Relaxed surfaces of ZnMg2O3 (Cmc21)

Miller indices refer to the conventional cell with roughly a = 9.8 Å, b = 5.6 Å, c = 5.1 Å. A slab's termination, or an adsorbate's site, needn't be the most stable one. Unless it was free, the lattice is the bulk crystal's, which may come from another functional.

A (110) slab (12 Mg, 18 O and 6 Zn atoms), relaxed in r2SCAN+rVV10:
36
Lattice="5.1139 0 0 0 5.6366 0 0 0 27.3436" pbc="T T F"
Mg 2.494 0.826 7.246
O 0.609 0.956 7.187
O 3.158 4.691 7.188
Zn 4.999 4.887 7.422
O 3.139 1.876 8.751
Mg 5.111 1.907 8.761
Mg 2.554 3.747 8.757
O 0.589 3.763 8.833
Zn 2.56 0.931 10.4
O 0.568 0.951 10.4
O 3.134 4.676 10.413
Mg 5.109 4.713 10.454
Zn 0.006 1.881 12.041
O 3.129 1.875 12.032
Mg 2.553 3.747 12.042
O 0.579 3.772 12.066
Mg 2.551 0.936 13.65
O 0.577 0.937 13.682
O 3.134 4.697 13.662
Mg 5.108 4.698 13.694
O 3.136 1.862 15.277
Mg 5.11 1.887 15.302
O 0.572 3.758 15.311
Zn 2.563 3.752 15.303
Mg 2.552 0.92 16.89
O 0.577 0.958 16.93
Zn 0.003 4.702 16.944
O 3.125 4.682 16.944
O 3.146 1.87 18.511
Mg 5.111 1.886 18.586
Mg 2.554 3.727 18.583
O 0.582 3.758 18.593
Zn 2.442 0.747 19.921
Mg 5.051 4.807 20.097
O 0.601 0.942 20.155
O 3.166 4.677 20.156

A (010) slab (16 Mg, 24 O and 8 Zn atoms), relaxed in r2SCAN+rVV10:
48
Lattice="5.1139 0 0 0 9.7638 0 0 0 23.733" pbc="T T F"
O 3.149 1.643 7.212
O 3.133 4.882 7.233
O 3.149 8.121 7.212
Mg 5.019 1.63 7.363
Mg 5.019 8.134 7.363
Zn 4.946 4.882 7.53
Zn 2.599 0 8.019
O 0.59 0 8.089
O 0.589 3.242 8.15
Mg 2.552 3.254 8.053
O 0.589 6.522 8.15
Mg 2.552 6.51 8.053
Zn 0.002 0 10.015
O 3.147 0 9.985
O 3.141 3.241 9.976
O 3.141 6.523 9.976
Mg 5.108 3.249 10.053
Mg 5.108 6.514 10.053
O 0.591 1.628 10.949
Mg 2.564 1.613 10.899
O 0.58 4.882 10.936
Zn 2.575 4.882 10.893
O 0.591 8.136 10.949
Mg 2.564 8.151 10.899
Mg 0.008 1.613 12.834
O 3.148 1.628 12.784
Zn 0.018 4.882 12.84
O 3.137 4.882 12.797
O 3.148 8.136 12.784
Mg 0.008 8.151 12.834
O 0.59 0 13.748
Zn 2.559 0 13.718
Mg 2.551 3.249 13.68
Mg 2.551 6.514 13.68
O 0.584 3.241 13.757
O 0.584 6.523 13.757
O 3.147 0 15.644
O 3.146 3.242 15.583
O 3.146 6.522 15.583
Zn 0.042 0 15.714
Mg 5.109 3.254 15.68
Mg 5.109 6.51 15.68
Zn 2.39 4.882 16.203
Mg 2.462 1.63 16.37
Mg 2.462 8.134 16.37
O 0.592 1.643 16.521
O 0.576 4.882 16.5
O 0.592 8.121 16.521

A (310) slab (16 Mg, 24 O and 8 Zn atoms), relaxed in r2SCAN+rVV10:
48
Lattice="5.1139 0 0 0 9.7612 0 0 0 23.7283" pbc="T T F"
O 0.596 0.011 7.214
O 0.589 3.262 7.237
O 0.577 6.507 7.211
Mg 2.467 9.735 7.349
Mg 2.454 3.261 7.35
Zn 2.396 6.508 7.52
Mg 0.005 1.633 8.047
Zn 0.034 8.149 8.041
O 3.143 1.619 8.067
O 3.146 4.867 8.141
Mg 5.11 4.881 8.051
O 3.152 8.136 8.145
O 0.577 1.621 9.967
Zn 2.553 1.619 10.004
O 0.584 4.9 9.977
Mg 2.55 4.867 10.042
O 0.596 8.137 10.009
Mg 2.558 8.136 10.04
Mg 0.009 0.005 10.903
O 3.139 3.243 10.929
Zn 0.018 3.255 10.89
Mg 0.007 6.518 10.916
O 3.145 6.5 10.932
O 3.148 9.759 10.939
O 0.591 0 12.789
Mg 2.564 3.242 12.812
O 0.588 3.259 12.797
O 0.582 6.516 12.799
Zn 2.575 6.504 12.838
Mg 2.566 9.755 12.826
Mg 0.001 1.623 13.688
O 3.152 1.622 13.72
Mg 5.107 4.892 13.686
Zn 5.11 8.141 13.724
O 3.141 4.859 13.751
O 3.134 8.139 13.761
O 0.595 1.623 15.583
O 0.589 4.892 15.587
Zn 2.591 1.611 15.687
Mg 2.553 4.878 15.677
O 0.586 8.14 15.661
Mg 2.562 8.126 15.681
Zn 4.953 3.251 16.208
Mg 5.024 0.025 16.38
Mg 5.011 6.499 16.378
O 3.134 3.252 16.517
O 3.146 6.498 16.492
O 3.153 9.749 16.514

A (100) slab (12 Mg, 18 O and 6 Zn atoms), relaxed in r2SCAN+rVV10 with the first 12 atoms held:
36
Lattice="5.1139 0 0 0 5.6351 0 0 0 27.3423" pbc="T T F"
Zn 0 0.944 12.042
O 3.124 0.942 12.042
O 0.567 4.693 12.042
Zn 2.557 4.691 12.042
O 0.572 1.889 13.68
Mg 2.546 1.871 13.665
O 3.128 3.746 13.68
Mg 5.103 3.764 13.665
O 3.128 0.929 15.286
Mg 5.103 0.946 15.3
O 0.572 4.707 15.286
Mg 2.546 4.689 15.3
O 0.609 1.854 7.175
O 3.166 3.781 7.175
Zn 2.451 2.065 7.368
Zn 5.008 3.57 7.368
Mg 5.103 0.911 8.743
Mg 2.546 4.724 8.743
O 3.14 0.946 8.801
O 0.583 4.689 8.801
O 0.566 1.874 10.392
Mg 2.545 1.88 10.43
O 3.123 3.762 10.392
Mg 5.102 3.755 10.43
O 0.566 1.87 16.926
Zn 2.556 1.879 16.916
O 3.123 3.765 16.926
Zn 5.113 3.756 16.916
O 3.138 0.931 18.56
Mg 5.111 0.938 18.572
O 0.581 4.704 18.56
Mg 2.554 4.697 18.572
Mg 2.479 1.987 20.042
Mg 5.035 3.648 20.042
O 0.594 1.884 20.15
O 3.151 3.751 20.15

A (110) slab (20 Mg, 30 O and 10 Zn atoms), relaxed in r2SCAN+rVV10 with the first 20 atoms held:
60
Lattice="5.1139 0 0 0 5.6366 0 0 0 37.1048" pbc="T T F"
O 3.128 1.863 15.295
Mg 5.103 1.884 15.303
O 0.567 3.754 15.296
Zn 2.557 3.753 15.294
Mg 2.546 0.93 16.921
O 0.572 0.951 16.93
Zn 0 4.697 16.93
O 3.124 4.696 16.928
O 3.128 1.879 18.538
Mg 2.546 3.754 18.544
Mg 5.103 1.876 18.561
O 0.572 3.751 18.567
O 0.567 0.935 20.177
Zn 2.557 0.933 20.175
O 3.128 4.679 20.175
Mg 5.103 4.701 20.184
Zn 0 1.877 21.81
O 3.124 1.876 21.808
Mg 2.546 3.747 21.802
O 0.572 3.768 21.81
Mg 2.488 0.83 7.246
O 0.604 0.961 7.184
O 3.152 4.695 7.187
Zn 4.994 4.89 7.419
O 3.134 1.879 8.752
Mg 5.106 1.909 8.759
O 0.584 3.765 8.829
Mg 2.55 3.75 8.756
Zn 2.556 0.935 10.403
O 0.563 0.954 10.399
O 3.129 4.679 10.412
Mg 5.104 4.716 10.449
Zn 0 1.883 12.041
O 3.123 1.877 12.039
Mg 2.547 3.749 12.039
O 0.574 3.773 12.06
O 0.571 0.937 13.683
Mg 2.546 0.939 13.66
O 3.128 4.7 13.657
Mg 5.102 4.699 13.686
O 0.571 0.93 23.447
Mg 2.545 0.931 23.419
O 3.128 4.693 23.422
Mg 5.103 4.691 23.445
O 3.13 1.857 25.044
Mg 5.104 1.882 25.066
Zn 2.557 3.748 25.064
O 0.566 3.754 25.066
Mg 2.547 0.915 26.655
O 0.572 0.952 26.693
O 3.12 4.677 26.706
Zn 5.113 4.696 26.702
O 3.141 1.865 28.276
Mg 5.107 1.88 28.349
Mg 2.549 3.722 28.346
O 0.577 3.751 28.352
Zn 2.437 0.74 29.686
O 0.595 0.936 29.917
O 3.16 4.67 29.92
Mg 5.045 4.801 29.858

A (010) slab (24 Mg, 36 O and 12 Zn atoms), relaxed in r2SCAN+rVV10 with the first 24 atoms held:
72
Lattice="5.1139 0 0 0 9.7638 0 0 0 29.3681" pbc="T T F"
O 3.128 1.638 12.795
Mg 5.103 1.623 12.813
Zn 0 4.882 12.811
O 3.124 4.882 12.808
O 3.128 8.126 12.795
Mg 5.103 8.14 12.813
O 0.567 0 13.742
Zn 2.557 0 13.74
Mg 2.546 3.258 13.738
Mg 2.546 6.505 13.738
O 0.572 3.244 13.755
O 0.572 6.52 13.755
Zn 0 0 15.628
O 3.124 0 15.626
O 3.128 3.244 15.613
Mg 5.103 3.258 15.63
O 3.128 6.52 15.613
Mg 5.103 6.505 15.63
O 0.572 1.638 16.573
Mg 2.546 1.623 16.555
O 0.567 4.882 16.56
Zn 2.557 4.882 16.557
O 0.572 8.126 16.573
Mg 2.546 8.14 16.555
O 3.143 1.641 7.212
O 3.127 4.882 7.23
O 3.143 8.122 7.212
Mg 5.013 1.629 7.355
Mg 5.013 8.135 7.355
Zn 4.942 4.882 7.515
Zn 2.592 0 8.026
O 0.583 0 8.085
O 0.583 3.242 8.139
Mg 2.546 3.254 8.052
O 0.583 6.522 8.139
Mg 2.546 6.51 8.052
O 3.134 0 9.994
Zn 5.103 0 10.007
O 3.132 3.243 9.976
Mg 5.099 3.25 10.04
O 3.132 6.521 9.976
Mg 5.099 6.514 10.04
O 0.579 1.629 10.939
Mg 2.554 1.618 10.909
O 0.572 4.882 10.925
Zn 2.571 4.882 10.907
O 0.579 8.135 10.939
Mg 2.554 8.146 10.909
O 3.136 1.629 18.429
O 3.129 4.882 18.443
O 3.136 8.135 18.429
Mg 5.111 1.618 18.46
Zn 0.014 4.882 18.461
Mg 5.111 8.146 18.46
Mg 2.542 3.25 19.328
Mg 2.542 6.514 19.328
O 0.577 0 19.374
Zn 2.546 0 19.361
O 0.575 3.243 19.393
O 0.575 6.521 19.393
O 3.139 3.242 21.229
O 3.139 6.522 21.229
Zn 0.035 0 21.342
O 3.14 0 21.283
Mg 5.103 3.254 21.316
Mg 5.103 6.51 21.316
Zn 2.385 4.882 21.853
Mg 2.456 1.629 22.013
Mg 2.456 8.135 22.013
O 0.57 4.882 22.139
O 0.586 1.641 22.156
O 0.586 8.122 22.156

A (310) slab (24 Mg, 36 O and 12 Zn atoms), relaxed in r2SCAN+rVV10 with the first 24 atoms held:
72
Lattice="5.1139 0 0 0 9.7612 0 0 0 29.3649" pbc="T T F"
O 0.572 0.013 12.8
Mg 2.546 3.248 12.797
O 0.572 3.257 12.818
O 0.567 6.504 12.802
Zn 2.557 6.502 12.801
Mg 2.546 9.752 12.803
O 3.128 1.621 13.729
Mg 5.103 1.63 13.75
O 3.128 4.865 13.747
Mg 5.103 4.887 13.743
Zn 0 8.137 13.746
O 3.124 8.135 13.744
O 0.567 1.623 15.621
Zn 2.557 1.62 15.619
O 0.572 4.893 15.618
Mg 2.546 4.87 15.622
O 0.572 8.136 15.636
Mg 2.546 8.128 15.615
O 3.128 6.501 16.547
Mg 5.103 0.006 16.562
Zn 0 3.256 16.564
O 3.124 3.254 16.563
Mg 5.103 6.509 16.568
O 3.128 9.744 16.565
O 0.59 0.011 7.214
O 0.585 3.26 7.229
O 0.573 6.507 7.215
Mg 2.451 3.259 7.335
Mg 2.462 9.735 7.339
Zn 2.394 6.506 7.513
Mg 0 1.634 8.047
Mg 5.106 4.878 8.05
Zn 0.03 8.15 8.045
O 3.138 1.619 8.059
O 3.142 4.863 8.13
O 3.148 8.137 8.135
O 0.568 1.625 9.969
Zn 2.543 1.621 9.993
O 0.576 4.894 9.977
Mg 2.543 4.862 10.028
O 0.586 8.139 10.015
Mg 2.549 8.138 10.027
O 3.137 0 10.929
Mg 5.113 0.01 10.913
O 3.131 3.242 10.925
Zn 0.014 3.255 10.911
O 3.137 6.499 10.912
Mg 5.113 6.512 10.92
Mg 2.556 3.246 18.444
O 0.574 6.516 18.44
O 0.58 9.758 18.436
O 0.58 3.259 18.453
Zn 2.571 6.503 18.454
Mg 2.556 9.747 18.452
Mg 5.105 1.62 19.337
Mg 5.1 4.896 19.336
O 3.143 1.619 19.35
O 3.133 4.864 19.388
O 3.125 8.133 19.396
Zn 5.099 8.137 19.371
O 0.591 1.621 21.23
O 0.585 4.895 21.235
Zn 2.587 1.608 21.32
Mg 2.549 4.88 21.315
O 0.581 8.138 21.305
Mg 2.557 8.123 21.318
Zn 4.951 3.251 21.852
Mg 5.019 0.023 22.026
Mg 5.008 6.499 22.03
O 3.13 3.25 22.15
O 3.142 6.497 22.136
O 3.147 9.747 22.151

A (100) slab (20 Mg, 30 O and 10 Zn atoms), relaxed in r2SCAN+rVV10 with the first 20 atoms held:
60
Lattice="5.1139 0 0 0 5.6351 0 0 0 37.1061" pbc="T T F"
O 3.128 0.929 15.286
Mg 5.103 0.946 15.3
O 0.572 4.707 15.286
Mg 2.546 4.689 15.3
O 0.567 1.876 16.924
Zn 2.557 1.873 16.924
Zn 0 3.762 16.924
O 3.124 3.759 16.924
Mg 5.103 0.946 18.547
Mg 2.546 4.689 18.547
O 3.128 0.929 18.561
O 0.572 4.707 18.561
O 0.572 1.889 20.168
Mg 2.546 1.871 20.182
O 3.128 3.746 20.168
Mg 5.103 3.764 20.182
Zn 0 0.944 21.806
O 3.124 0.942 21.806
O 0.567 4.693 21.806
Zn 2.557 4.691 21.806
O 0.607 1.855 7.173
O 3.164 3.781 7.173
Zn 2.449 2.065 7.368
Zn 5.006 3.57 7.368
Mg 5.102 0.912 8.741
Mg 2.545 4.724 8.741
O 3.139 0.945 8.801
O 0.582 4.69 8.801
O 0.567 1.874 10.389
Mg 2.546 1.88 10.431
O 3.124 3.761 10.389
Mg 5.103 3.755 10.431
Zn 0.001 0.942 12.035
O 3.124 0.945 12.046
O 0.567 4.69 12.046
Zn 2.558 4.693 12.035
O 0.571 1.888 13.677
Mg 2.545 1.872 13.668
O 3.127 3.748 13.677
Mg 5.102 3.763 13.668
O 0.571 1.888 23.444
Mg 2.546 1.872 23.428
O 3.128 3.747 23.444
Mg 5.103 3.763 23.428
O 3.129 0.93 25.049
O 0.572 4.705 25.049
Mg 5.103 0.945 25.067
Mg 2.546 4.69 25.067
O 0.566 1.87 26.691
Zn 2.556 1.879 26.679
O 3.123 3.766 26.691
Zn 5.113 3.756 26.679
O 3.137 0.931 28.324
Mg 5.111 0.939 28.338
O 0.58 4.704 28.324
Mg 2.554 4.697 28.338
Mg 2.477 1.987 29.807
Mg 5.034 3.648 29.807
O 0.592 1.883 29.915
O 3.149 3.752 29.915
